Relaxed structures from a DFT study of an adlayer of atomic P on Al-terminated θ-CuAl2(001)

They can include metastable forms and reference structures, such as a clean host or a free molecule. Learned potentials proposed many of the starting structures, and made any amorphous part.

A slab (Al64Cu24P9), relaxed in rev-vdW-DF2 with the first 48 atoms held:
97
Lattice="12.0884 0 0 0 12.0884 0 0 0 25" pbc="T T F"
Al 3.979 0.957 6
Al 10.023 0.957 6
Al 0.957 2.065 6
Al 7.001 2.065 6
Al 5.088 3.979 6
Al 11.132 3.979 6
Al 2.065 5.088 6
Al 8.11 5.088 6
Al 3.979 7.001 6
Al 10.023 7.001 6
Al 0.957 8.11 6
Al 7.001 8.11 6
Al 5.088 10.023 6
Al 11.132 10.023 6
Al 2.065 11.132 6
Al 8.11 11.132 6
Cu 0 0 7.218
Cu 6.044 0 7.218
Cu 3.022 3.022 7.218
Cu 9.066 3.022 7.218
Cu 0 6.044 7.218
Cu 6.044 6.044 7.218
Cu 3.022 9.066 7.218
Cu 9.066 9.066 7.218
Al 2.065 0.957 8.435
Al 8.11 0.957 8.435
Al 5.088 2.065 8.435
Al 11.132 2.065 8.435
Al 0.957 3.979 8.435
Al 7.001 3.979 8.435
Al 3.979 5.088 8.435
Al 10.023 5.088 8.435
Al 2.065 7.001 8.435
Al 8.11 7.001 8.435
Al 5.088 8.11 8.435
Al 11.132 8.11 8.435
Al 0.957 10.023 8.435
Al 7.001 10.023 8.435
Al 3.979 11.132 8.435
Al 10.023 11.132 8.435
Cu 0 0 9.653
Cu 6.044 0 9.653
Cu 3.022 3.022 9.653
Cu 9.066 3.022 9.653
Cu 0 6.044 9.653
Cu 6.044 6.044 9.653
Cu 3.022 9.066 9.653
Cu 9.066 9.066 9.653
Al 10.051 0.908 10.849
Al 6.953 2.037 10.849
Al 11.181 4.006 10.848
Al 8.082 5.136 10.849
Al 3.978 7.011 10.819
Al 0.967 8.11 10.819
Al 5.077 10.022 10.819
Al 2.066 11.121 10.819
Al 4.02 0.987 10.874
Al 0.997 2.032 10.855
Al 5.048 4.011 10.855
Al 2.023 5.057 10.874
Al 10.056 7.041 10.855
Al 7.031 8.068 10.874
Al 11.101 10.065 10.873
Al 8.077 11.092 10.855
Cu 9.069 3.023 11.988
Cu 3.022 3.022 12.103
Cu 3.022 9.066 12.097
Cu 9.067 9.067 12.103
Cu 0.06 0.036 12.157
Cu 5.984 6.009 12.156
Cu 12.053 6.104 12.156
Cu 6.08 12.029 12.157
Al 11.164 2.143 13.248
Al 6.968 3.901 13.246
Al 9.943 5.121 13.244
Al 8.185 0.925 13.25
Al 4.46 7.527 13.536
Al 1.483 7.628 13.536
Al 4.56 10.504 13.535
Al 1.584 10.604 13.536
Al 1.805 1.395 13.573
Al 4.627 1.443 13.569
Al 1.416 4.6 13.569
Al 4.239 4.649 13.572
Al 7.488 7.461 13.569
Al 10.693 7.849 13.572
Al 7.439 10.283 13.571
Al 10.645 10.671 13.569
P 9.066 3.022 14.321
P 0.546 2.876 14.922
P 5.498 3.168 14.921
P 2.881 6.189 14.883
P 9.212 6.589 14.921
P 5.899 8.925 14.883
P 0.145 9.207 14.883
P 8.92 11.541 14.921
P 3.163 11.943 14.883

A slab (Al64Cu24P9), relaxed in rev-vdW-DF2 with the first 48 atoms held:
97
Lattice="12.0884 0 0 0 12.0884 0 0 0 25" pbc="T T F"
Al 3.979 0.957 6
Al 10.023 0.957 6
Al 0.957 2.065 6
Al 7.001 2.065 6
Al 5.088 3.979 6
Al 11.132 3.979 6
Al 2.065 5.088 6
Al 8.11 5.088 6
Al 3.979 7.001 6
Al 10.023 7.001 6
Al 0.957 8.11 6
Al 7.001 8.11 6
Al 5.088 10.023 6
Al 11.132 10.023 6
Al 2.065 11.132 6
Al 8.11 11.132 6
Cu 0 0 7.218
Cu 6.044 0 7.218
Cu 3.022 3.022 7.218
Cu 9.066 3.022 7.218
Cu 0 6.044 7.218
Cu 6.044 6.044 7.218
Cu 3.022 9.066 7.218
Cu 9.066 9.066 7.218
Al 2.065 0.957 8.435
Al 8.11 0.957 8.435
Al 5.088 2.065 8.435
Al 11.132 2.065 8.435
Al 0.957 3.979 8.435
Al 7.001 3.979 8.435
Al 3.979 5.088 8.435
Al 10.023 5.088 8.435
Al 2.065 7.001 8.435
Al 8.11 7.001 8.435
Al 5.088 8.11 8.435
Al 11.132 8.11 8.435
Al 0.957 10.023 8.435
Al 7.001 10.023 8.435
Al 3.979 11.132 8.435
Al 10.023 11.132 8.435
Cu 0 0 9.653
Cu 6.044 0 9.653
Cu 3.022 3.022 9.653
Cu 9.066 3.022 9.653
Cu 0 6.044 9.653
Cu 6.044 6.044 9.653
Cu 3.022 9.066 9.653
Cu 9.066 9.066 9.653
Al 10.024 0.955 10.839
Al 0.989 2.038 10.845
Al 7.024 2.046 10.842
Al 5.075 4.004 10.841
Al 11.116 3.981 10.812
Al 8.098 5.05 10.812
Al 2.052 5.097 10.823
Al 10.05 7.018 10.809
Al 7.008 8.073 10.84
Al 5.11 10.045 10.842
Al 2.049 11.162 10.826
Al 4.011 1.014 10.851
Al 4.043 7.007 10.882
Al 0.946 8.075 10.885
Al 11.085 10.048 10.866
Al 8.068 11.096 10.879
Cu 6.025 0.041 12.147
Cu 9.081 2.99 12.108
Cu 3.021 3.108 12.098
Cu 0.011 6.001 12.133
Cu 6.08 6.039 12.128
Cu 3.027 9.003 12.055
Cu 9.002 9.023 12.101
Cu 12.027 0.001 12.16
Al 3.951 11.28 13.21
Al 0.971 10.195 13.303
Al 7.566 1.513 13.544
Al 1.442 1.565 13.534
Al 4.679 1.856 13.52
Al 1.506 4.481 13.549
Al 7.615 4.526 13.498
Al 10.609 4.466 13.518
Al 4.561 4.631 13.531
Al 10.477 7.418 13.479
Al 10.296 10.564 13.547
Al 10.537 1.489 13.575
Al 7.681 7.403 13.555
Al 7.333 10.481 13.562
Al 1.47 7.427 13.687
Al 4.624 7.614 13.7
P 3.005 9.424 14.348
P 9.144 5.877 14.849
P 11.725 8.895 14.82
P 8.963 0.014 14.867
P 3.153 0.678 14.87
P 12.032 3.021 14.864
P 6.188 3.168 14.858
P 3.022 5.931 14.879
P 6.369 8.758 14.93

A slab (Al64Cu24P10), relaxed in rev-vdW-DF2 with the first 48 atoms held:
98
Lattice="12.0884 0 0 0 12.0884 0 0 0 25" pbc="T T F"
Al 3.979 0.957 6
Al 10.023 0.957 6
Al 0.957 2.065 6
Al 7.001 2.065 6
Al 5.088 3.979 6
Al 11.132 3.979 6
Al 2.065 5.088 6
Al 8.11 5.088 6
Al 3.979 7.001 6
Al 10.023 7.001 6
Al 0.957 8.11 6
Al 7.001 8.11 6
Al 5.088 10.023 6
Al 11.132 10.023 6
Al 2.065 11.132 6
Al 8.11 11.132 6
Cu 0 0 7.218
Cu 6.044 0 7.218
Cu 3.022 3.022 7.218
Cu 9.066 3.022 7.218
Cu 0 6.044 7.218
Cu 6.044 6.044 7.218
Cu 3.022 9.066 7.218
Cu 9.066 9.066 7.218
Al 2.065 0.957 8.435
Al 8.11 0.957 8.435
Al 5.088 2.065 8.435
Al 11.132 2.065 8.435
Al 0.957 3.979 8.435
Al 7.001 3.979 8.435
Al 3.979 5.088 8.435
Al 10.023 5.088 8.435
Al 2.065 7.001 8.435
Al 8.11 7.001 8.435
Al 5.088 8.11 8.435
Al 11.132 8.11 8.435
Al 0.957 10.023 8.435
Al 7.001 10.023 8.435
Al 3.979 11.132 8.435
Al 10.023 11.132 8.435
Cu 0 0 9.653
Cu 6.044 0 9.653
Cu 3.022 3.022 9.653
Cu 9.066 3.022 9.653
Cu 0 6.044 9.653
Cu 6.044 6.044 9.653
Cu 3.022 9.066 9.653
Cu 9.066 9.066 9.653
Al 4.002 0.969 10.829
Al 10.041 0.992 10.825
Al 0.976 2.046 10.82
Al 7.023 2.062 10.847
Al 5.065 3.982 10.848
Al 11.113 3.998 10.82
Al 2.047 5.052 10.826
Al 8.086 5.075 10.829
Al 4.002 7.013 10.829
Al 10.041 7.036 10.826
Al 0.976 8.09 10.82
Al 7.023 8.106 10.847
Al 5.065 10.027 10.848
Al 11.113 10.042 10.82
Al 2.048 11.097 10.826
Al 8.086 11.12 10.829
Cu 0 0 12.083
Cu 6.044 0.001 12.139
Cu 0 6.044 12.083
Cu 6.044 6.044 12.139
Cu 3.012 3.011 12.155
Cu 9.077 3.033 12.155
Cu 3.012 9.055 12.155
Cu 9.076 9.078 12.155
Al 7.775 1.381 13.519
Al 1.431 1.516 13.517
Al 10.669 1.538 13.502
Al 1.419 4.506 13.502
Al 10.657 4.527 13.517
Al 4.314 4.664 13.519
Al 7.774 7.424 13.519
Al 1.432 7.56 13.517
Al 10.669 7.582 13.502
Al 1.419 10.55 13.502
Al 10.657 10.572 13.517
Al 4.314 10.708 13.519
Al 4.307 1.394 13.562
Al 7.78 4.65 13.562
Al 4.308 7.438 13.562
Al 7.781 10.696 13.562
P 9.356 0.015 14.862
P 0 3.022 14.862
P 2.734 6.03 14.862
P 9.355 6.058 14.862
P 0 9.066 14.862
P 2.733 12.074 14.862
P 6.05 1.933 15.079
P 6.038 4.105 15.078
P 6.051 7.981 15.077
P 6.038 10.154 15.078

A slab (Al64Cu24P10), relaxed in rev-vdW-DF2 with the first 48 atoms held:
98
Lattice="12.0884 0 0 0 12.0884 0 0 0 25" pbc="T T F"
Al 3.979 0.957 6
Al 10.023 0.957 6
Al 0.957 2.065 6
Al 7.001 2.065 6
Al 5.088 3.979 6
Al 11.132 3.979 6
Al 2.065 5.088 6
Al 8.11 5.088 6
Al 3.979 7.001 6
Al 10.023 7.001 6
Al 0.957 8.11 6
Al 7.001 8.11 6
Al 5.088 10.023 6
Al 11.132 10.023 6
Al 2.065 11.132 6
Al 8.11 11.132 6
Cu 0 0 7.218
Cu 6.044 0 7.218
Cu 3.022 3.022 7.218
Cu 9.066 3.022 7.218
Cu 0 6.044 7.218
Cu 6.044 6.044 7.218
Cu 3.022 9.066 7.218
Cu 9.066 9.066 7.218
Al 2.065 0.957 8.435
Al 8.11 0.957 8.435
Al 5.088 2.065 8.435
Al 11.132 2.065 8.435
Al 0.957 3.979 8.435
Al 7.001 3.979 8.435
Al 3.979 5.088 8.435
Al 10.023 5.088 8.435
Al 2.065 7.001 8.435
Al 8.11 7.001 8.435
Al 5.088 8.11 8.435
Al 11.132 8.11 8.435
Al 0.957 10.023 8.435
Al 7.001 10.023 8.435
Al 3.979 11.132 8.435
Al 10.023 11.132 8.435
Cu 0 0 9.653
Cu 6.044 0 9.653
Cu 3.022 3.022 9.653
Cu 9.066 3.022 9.653
Cu 0 6.044 9.653
Cu 6.044 6.044 9.653
Cu 3.022 9.066 9.653
Cu 9.066 9.066 9.653
Al 3.983 1.008 10.846
Al 10.032 0.976 10.834
Al 0.95 2.048 10.811
Al 5.06 3.975 10.85
Al 11.135 4.014 10.823
Al 2.049 5.08 10.845
Al 8.104 5.068 10.809
Al 4.01 7.018 10.848
Al 10.043 7.026 10.823
Al 0.983 8.092 10.816
Al 11.108 10.04 10.81
Al 2.053 11.113 10.807
Al 7.067 2.057 10.874
Al 7.014 8.09 10.853
Al 5.051 10.043 10.869
Al 8.083 11.095 10.87
Cu 12.082 0.003 12.077
Cu 6.033 0.059 12.088
Cu 2.933 3.01 12.14
Cu 9.145 3.032 12.136
Cu 6.051 5.988 12.141
Cu 0 6.07 12.102
Cu 3.034 9.077 12.136
Cu 9.049 9.076 12.135
Al 10.689 1.539 13.535
Al 1.447 4.56 13.541
Al 10.613 4.579 13.534
Al 4.317 4.714 13.486
Al 7.748 4.71 13.532
Al 4.5 7.503 13.541
Al 7.598 7.496 13.529
Al 1.468 7.605 13.504
Al 10.63 7.62 13.493
Al 1.419 10.535 13.468
Al 10.645 10.553 13.486
Al 1.388 1.521 13.552
Al 4.186 1.399 13.711
Al 7.863 1.423 13.671
Al 4.421 10.406 13.746
Al 7.658 10.421 13.729
P 6.033 12.062 14.381
P 2.838 6.164 14.84
P 9.251 6.179 14.846
P 12.084 9.069 14.836
P 12.077 3.096 14.873
P 6.044 8.754 14.887
P 2.654 11.99 14.888
P 9.396 12.014 14.868
P 4.936 3.162 15.153
P 7.097 3.151 15.163

A slab (Al64Cu24P10), relaxed in rev-vdW-DF2 with the first 48 atoms held:
98
Lattice="12.0884 0 0 0 12.0884 0 0 0 25" pbc="T T F"
Al 3.979 0.957 6
Al 10.023 0.957 6
Al 0.957 2.065 6
Al 7.001 2.065 6
Al 5.088 3.979 6
Al 11.132 3.979 6
Al 2.065 5.088 6
Al 8.11 5.088 6
Al 3.979 7.001 6
Al 10.023 7.001 6
Al 0.957 8.11 6
Al 7.001 8.11 6
Al 5.088 10.023 6
Al 11.132 10.023 6
Al 2.065 11.132 6
Al 8.11 11.132 6
Cu 0 0 7.218
Cu 6.044 0 7.218
Cu 3.022 3.022 7.218
Cu 9.066 3.022 7.218
Cu 0 6.044 7.218
Cu 6.044 6.044 7.218
Cu 3.022 9.066 7.218
Cu 9.066 9.066 7.218
Al 2.065 0.957 8.435
Al 8.11 0.957 8.435
Al 5.088 2.065 8.435
Al 11.132 2.065 8.435
Al 0.957 3.979 8.435
Al 7.001 3.979 8.435
Al 3.979 5.088 8.435
Al 10.023 5.088 8.435
Al 2.065 7.001 8.435
Al 8.11 7.001 8.435
Al 5.088 8.11 8.435
Al 11.132 8.11 8.435
Al 0.957 10.023 8.435
Al 7.001 10.023 8.435
Al 3.979 11.132 8.435
Al 10.023 11.132 8.435
Cu 0 0 9.653
Cu 6.044 0 9.653
Cu 3.022 3.022 9.653
Cu 9.066 3.022 9.653
Cu 0 6.044 9.653
Cu 6.044 6.044 9.653
Cu 3.022 9.066 9.653
Cu 9.066 9.066 9.653
Al 3.997 0.97 10.829
Al 5.06 3.994 10.815
Al 11.169 3.988 10.824
Al 10.016 7.05 10.836
Al 0.965 8.11 10.797
Al 7.008 8.098 10.812
Al 5.046 10.035 10.825
Al 11.106 10.053 10.808
Al 2.058 11.105 10.829
Al 8.092 11.156 10.792
Al 10.089 0.978 10.852
Al 0.988 2.031 10.853
Al 7.018 2.027 10.853
Al 2.048 5.046 10.902
Al 8.093 5.082 10.859
Al 3.976 7.003 10.858
Cu 3.001 2.971 12.138
Cu 9.059 2.973 12.075
Cu 12.048 6.132 12.136
Cu 9.04 9.17 12.068
Cu 0.019 12.065 12.099
Cu 6.038 12.08 12.102
Cu 6.065 6.029 12.158
Cu 3.002 9.049 12.151
Al 10.12 5.189 13.216
Al 1.668 1.293 13.53
Al 1.045 4.158 13.481
Al 4.599 4.245 13.542
Al 4.654 7.718 13.521
Al 1.306 7.816 13.538
Al 7.483 7.756 13.48
Al 1.495 10.594 13.531
Al 4.573 10.573 13.51
Al 7.55 10.617 13.506
Al 10.518 10.679 13.484
Al 4.492 1.374 13.552
Al 7.55 1.458 13.612
Al 10.544 7.872 13.556
Al 10.638 1.421 13.658
Al 7.339 4.657 13.824
P 9.263 3.346 14.36
P 8.95 6.551 14.847
P 0.243 2.479 14.939
P 5.942 2.719 14.903
P 1.805 5.965 14.901
P 6.085 9.223 14.858
P 11.986 9.319 14.888
P 3.095 11.9 14.872
P 9.015 11.998 14.865
P 3.955 5.989 15.007

A slab (Al64Cu24P10), relaxed in rev-vdW-DF2 with the first 48 atoms held:
98
Lattice="12.0884 0 0 0 12.0884 0 0 0 25" pbc="T T F"
Al 3.979 0.957 6
Al 10.023 0.957 6
Al 0.957 2.065 6
Al 7.001 2.065 6
Al 5.088 3.979 6
Al 11.132 3.979 6
Al 2.065 5.088 6
Al 8.11 5.088 6
Al 3.979 7.001 6
Al 10.023 7.001 6
Al 0.957 8.11 6
Al 7.001 8.11 6
Al 5.088 10.023 6
Al 11.132 10.023 6
Al 2.065 11.132 6
Al 8.11 11.132 6
Cu 0 0 7.218
Cu 6.044 0 7.218
Cu 3.022 3.022 7.218
Cu 9.066 3.022 7.218
Cu 0 6.044 7.218
Cu 6.044 6.044 7.218
Cu 3.022 9.066 7.218
Cu 9.066 9.066 7.218
Al 2.065 0.957 8.435
Al 8.11 0.957 8.435
Al 5.088 2.065 8.435
Al 11.132 2.065 8.435
Al 0.957 3.979 8.435
Al 7.001 3.979 8.435
Al 3.979 5.088 8.435
Al 10.023 5.088 8.435
Al 2.065 7.001 8.435
Al 8.11 7.001 8.435
Al 5.088 8.11 8.435
Al 11.132 8.11 8.435
Al 0.957 10.023 8.435
Al 7.001 10.023 8.435
Al 3.979 11.132 8.435
Al 10.023 11.132 8.435
Cu 0 0 9.653
Cu 6.044 0 9.653
Cu 3.022 3.022 9.653
Cu 9.066 3.022 9.653
Cu 0 6.044 9.653
Cu 6.044 6.044 9.653
Cu 3.022 9.066 9.653
Cu 9.066 9.066 9.653
Al 3.998 0.974 10.841
Al 10.034 0.981 10.803
Al 7.017 2.048 10.809
Al 0.976 2.065 10.836
Al 5.066 4.013 10.82
Al 8.108 5.075 10.829
Al 0.963 8.095 10.773
Al 7.008 8.091 10.831
Al 5.056 10.045 10.844
Al 11.095 10.046 10.814
Al 2.047 11.128 10.832
Al 8.076 11.114 10.821
Al 11.103 4.021 10.898
Al 2.051 5.066 10.873
Al 4.004 7.032 10.858
Al 10.048 7.031 10.879
Cu 6.036 0.003 12.104
Cu 12.071 0.018 12.089
Cu 9.057 3.026 12.119
Cu 6.076 6.042 12.117
Cu 9.019 9.084 12.113
Cu 3.067 2.997 12.155
Cu 12.073 6.055 12.191
Cu 3.011 9.104 12.163
Al 1.32 4.149 13.443
Al 10.458 10.692 13.448
Al 1.52 1.403 13.53
Al 10.48 1.443 13.484
Al 4.572 1.478 13.549
Al 7.585 1.461 13.484
Al 7.573 4.507 13.534
Al 7.531 7.558 13.533
Al 4.604 7.679 13.523
Al 1.3 7.965 13.476
Al 4.546 10.625 13.535
Al 7.53 10.597 13.509
Al 1.473 10.703 13.545
Al 4.734 4.362 13.552
Al 10.547 4.521 13.649
Al 10.466 7.644 13.587
P 11.922 2.752 14.828
P 0.622 6.166 14.792
P 6.106 9.165 14.838
P 11.884 9.359 14.825
P 8.995 12.079 14.838
P 6.189 2.859 14.854
P 9.009 6.054 14.861
P 3.059 12.082 14.873
P 4.203 5.982 15.166
P 2.296 4.988 15.544

A slab (Al64Cu24P12), relaxed in rev-vdW-DF2 with the first 48 atoms held:
100
Lattice="12.0884 0 0 0 12.0884 0 0 0 25" pbc="T T F"
Al 3.979 0.957 6
Al 10.023 0.957 6
Al 0.957 2.065 6
Al 7.001 2.065 6
Al 5.088 3.979 6
Al 11.132 3.979 6
Al 2.065 5.088 6
Al 8.11 5.088 6
Al 3.979 7.001 6
Al 10.023 7.001 6
Al 0.957 8.11 6
Al 7.001 8.11 6
Al 5.088 10.023 6
Al 11.132 10.023 6
Al 2.065 11.132 6
Al 8.11 11.132 6
Cu 0 0 7.218
Cu 6.044 0 7.218
Cu 3.022 3.022 7.218
Cu 9.066 3.022 7.218
Cu 0 6.044 7.218
Cu 6.044 6.044 7.218
Cu 3.022 9.066 7.218
Cu 9.066 9.066 7.218
Al 2.065 0.957 8.435
Al 8.11 0.957 8.435
Al 5.088 2.065 8.435
Al 11.132 2.065 8.435
Al 0.957 3.979 8.435
Al 7.001 3.979 8.435
Al 3.979 5.088 8.435
Al 10.023 5.088 8.435
Al 2.065 7.001 8.435
Al 8.11 7.001 8.435
Al 5.088 8.11 8.435
Al 11.132 8.11 8.435
Al 0.957 10.023 8.435
Al 7.001 10.023 8.435
Al 3.979 11.132 8.435
Al 10.023 11.132 8.435
Cu 0 0 9.653
Cu 6.044 0 9.653
Cu 3.022 3.022 9.653
Cu 9.066 3.022 9.653
Cu 0 6.044 9.653
Cu 6.044 6.044 9.653
Cu 3.022 9.066 9.653
Cu 9.066 9.066 9.653
Al 4.007 0.981 10.824
Al 10.03 0.952 10.779
Al 0.981 2.055 10.811
Al 6.995 2.064 10.809
Al 5.056 4.022 10.842
Al 11.116 4.008 10.797
Al 0.982 8.079 10.83
Al 7.024 8.071 10.832
Al 5.079 10.042 10.807
Al 11.111 10.017 10.807
Al 2.065 11.128 10.796
Al 8.079 11.109 10.808
Al 2.045 5.081 10.917
Al 8.1 5.062 10.851
Al 3.99 7.018 10.855
Al 10.041 7.017 10.9
Cu 6.045 0.011 12.079
Cu 9.015 2.958 12.126
Cu 6.07 6.034 12.124
Cu 3.054 9.106 12.125
Cu 9.041 9.087 12.138
Cu 0.003 12.055 12.062
Cu 3.05 3.002 12.157
Cu 0.012 6.054 12.259
Al 1.585 1.348 13.452
Al 10.477 1.292 13.465
Al 7.529 1.442 13.518
Al 4.569 1.475 13.521
Al 10.7 4.012 13.472
Al 7.5 4.412 13.549
Al 4.703 7.768 13.496
Al 1.579 10.679 13.491
Al 4.529 10.673 13.5
Al 7.55 10.652 13.503
Al 10.517 10.69 13.485
Al 1.433 4.188 13.593
Al 4.616 4.412 13.575
Al 7.445 7.755 13.561
Al 1.431 7.862 13.563
Al 10.69 7.927 13.562
P 12.043 2.486 14.806
P 11.358 5.796 14.819
P 6.042 9.355 14.845
P 0.009 9.471 14.849
P 3.084 0.015 14.858
P 6.069 2.836 14.868
P 8.989 12.071 14.871
P 7.938 6.137 15.191
P 4.325 6.163 15.189
P 2.358 7.048 15.591
P 9.849 7.074 15.723
P 1.167 5.196 15.788

A slab (Al64Cu24P12), relaxed in rev-vdW-DF2 with the first 48 atoms held:
100
Lattice="12.0884 0 0 0 12.0884 0 0 0 25" pbc="T T F"
Al 3.979 0.957 6
Al 10.023 0.957 6
Al 0.957 2.065 6
Al 7.001 2.065 6
Al 5.088 3.979 6
Al 11.132 3.979 6
Al 2.065 5.088 6
Al 8.11 5.088 6
Al 3.979 7.001 6
Al 10.023 7.001 6
Al 0.957 8.11 6
Al 7.001 8.11 6
Al 5.088 10.023 6
Al 11.132 10.023 6
Al 2.065 11.132 6
Al 8.11 11.132 6
Cu 0 0 7.218
Cu 6.044 0 7.218
Cu 3.022 3.022 7.218
Cu 9.066 3.022 7.218
Cu 0 6.044 7.218
Cu 6.044 6.044 7.218
Cu 3.022 9.066 7.218
Cu 9.066 9.066 7.218
Al 2.065 0.957 8.435
Al 8.11 0.957 8.435
Al 5.088 2.065 8.435
Al 11.132 2.065 8.435
Al 0.957 3.979 8.435
Al 7.001 3.979 8.435
Al 3.979 5.088 8.435
Al 10.023 5.088 8.435
Al 2.065 7.001 8.435
Al 8.11 7.001 8.435
Al 5.088 8.11 8.435
Al 11.132 8.11 8.435
Al 0.957 10.023 8.435
Al 7.001 10.023 8.435
Al 3.979 11.132 8.435
Al 10.023 11.132 8.435
Cu 0 0 9.653
Cu 6.044 0 9.653
Cu 3.022 3.022 9.653
Cu 9.066 3.022 9.653
Cu 0 6.044 9.653
Cu 6.044 6.044 9.653
Cu 3.022 9.066 9.653
Cu 9.066 9.066 9.653
Al 10 0.915 10.792
Al 3.973 0.967 10.799
Al 5.121 4.006 10.789
Al 2.092 5.093 10.778
Al 4.018 7.032 10.818
Al 0.979 8.119 10.822
Al 6.996 8.092 10.818
Al 5.052 10.029 10.828
Al 11.104 10.03 10.844
Al 7 2.011 10.86
Al 0.994 2.105 10.855
Al 11.106 4.035 10.899
Al 8.058 5.042 10.876
Al 9.975 6.945 10.858
Al 2.081 11.095 10.852
Al 8.03 11.096 10.853
Cu 5.95 0.001 12.082
Cu 0.111 0.066 12.071
Cu 3.142 3.035 12.057
Cu 9.027 2.959 12.079
Cu 6.085 6.043 12.134
Cu 0.06 6.053 12.114
Cu 3.016 9.073 12.123
Cu 8.964 9.095 12.146
Al 11.157 8.209 13.045
Al 9.784 11.241 13.204
Al 11.198 2.057 13.382
Al 1.794 7.311 13.411
Al 4.586 1.523 13.507
Al 4.616 4.501 13.493
Al 1.82 4.577 13.454
Al 4.557 7.538 13.501
Al 7.154 10.485 13.55
Al 4.402 10.633 13.502
Al 1.811 1.566 13.57
Al 7.435 1.561 13.641
Al 7.391 7.744 13.574
Al 1.545 10.67 13.696
Al 7.469 4.589 13.784
Al 11.097 4.872 13.983
P 9.375 3.206 14.361
P 11.679 11.989 14.357
P 3.154 0.071 14.904
P 5.892 3.01 14.9
P 0.625 3.206 14.925
P 3.252 5.973 14.85
P 0.721 8.768 14.94
P 5.72 9.103 14.887
P 8.333 11.933 14.941
P 8.087 6.347 15.336
P 10.599 8.65 15.336
P 10.255 6.486 15.598

A slab (Al64Cu24P12), relaxed in rev-vdW-DF2 with the first 48 atoms held:
100
Lattice="12.0884 0 0 0 12.0884 0 0 0 25" pbc="T T F"
Al 3.979 0.957 6
Al 10.023 0.957 6
Al 0.957 2.065 6
Al 7.001 2.065 6
Al 5.088 3.979 6
Al 11.132 3.979 6
Al 2.065 5.088 6
Al 8.11 5.088 6
Al 3.979 7.001 6
Al 10.023 7.001 6
Al 0.957 8.11 6
Al 7.001 8.11 6
Al 5.088 10.023 6
Al 11.132 10.023 6
Al 2.065 11.132 6
Al 8.11 11.132 6
Cu 0 0 7.218
Cu 6.044 0 7.218
Cu 3.022 3.022 7.218
Cu 9.066 3.022 7.218
Cu 0 6.044 7.218
Cu 6.044 6.044 7.218
Cu 3.022 9.066 7.218
Cu 9.066 9.066 7.218
Al 2.065 0.957 8.435
Al 8.11 0.957 8.435
Al 5.088 2.065 8.435
Al 11.132 2.065 8.435
Al 0.957 3.979 8.435
Al 7.001 3.979 8.435
Al 3.979 5.088 8.435
Al 10.023 5.088 8.435
Al 2.065 7.001 8.435
Al 8.11 7.001 8.435
Al 5.088 8.11 8.435
Al 11.132 8.11 8.435
Al 0.957 10.023 8.435
Al 7.001 10.023 8.435
Al 3.979 11.132 8.435
Al 10.023 11.132 8.435
Cu 0 0 9.653
Cu 6.044 0 9.653
Cu 3.022 3.022 9.653
Cu 9.066 3.022 9.653
Cu 0 6.044 9.653
Cu 6.044 6.044 9.653
Cu 3.022 9.066 9.653
Cu 9.066 9.066 9.653
Al 9.953 0.893 10.76
Al 3.948 0.967 10.787
Al 6.97 2.026 10.843
Al 5.092 4.006 10.8
Al 2.078 5.086 10.785
Al 4.017 7.027 10.816
Al 1.007 8.095 10.814
Al 5.07 10.018 10.806
Al 11.132 10.012 10.796
Al 0.979 2.102 10.855
Al 11.101 4.054 10.905
Al 8.073 5.081 10.869
Al 10.037 6.968 10.88
Al 7 8.07 10.871
Al 7.991 11.044 10.909
Al 2.063 11.083 10.863
Cu 0.06 0.045 12.052
Cu 5.918 0.01 12.072
Cu 3.072 3.022 12.079
Cu 8.992 2.977 12.068
Cu 0.082 6.094 12.126
Cu 6.072 6.05 12.144
Cu 3.041 9.069 12.091
Cu 8.989 9.044 12.177
Al 11.329 8.332 13.073
Al 9.768 11.358 13.174
Al 11.188 2.169 13.286
Al 4.513 1.489 13.502
Al 4.555 4.495 13.496
Al 1.761 4.653 13.467
Al 1.821 7.412 13.529
Al 4.532 7.553 13.495
Al 4.359 10.652 13.476
Al 7.385 1.551 13.642
Al 7.097 10.531 13.602
Al 1.726 1.584 13.687
Al 7.369 4.462 13.684
Al 1.533 10.652 13.698
Al 7.293 7.682 13.807
Al 10.939 5.009 13.974
P 11.702 0.023 14.325
P 9.336 3.194 14.349
P 9.441 8.732 14.52
P 3.126 0.057 14.926
P 5.806 2.95 14.885
P 0.525 3.319 14.918
P 3.249 5.99 14.871
P 0.635 8.858 14.914
P 5.644 9.146 14.91
P 8.332 11.96 14.958
P 7.748 6.029 15.438
P 9.846 6.688 15.399
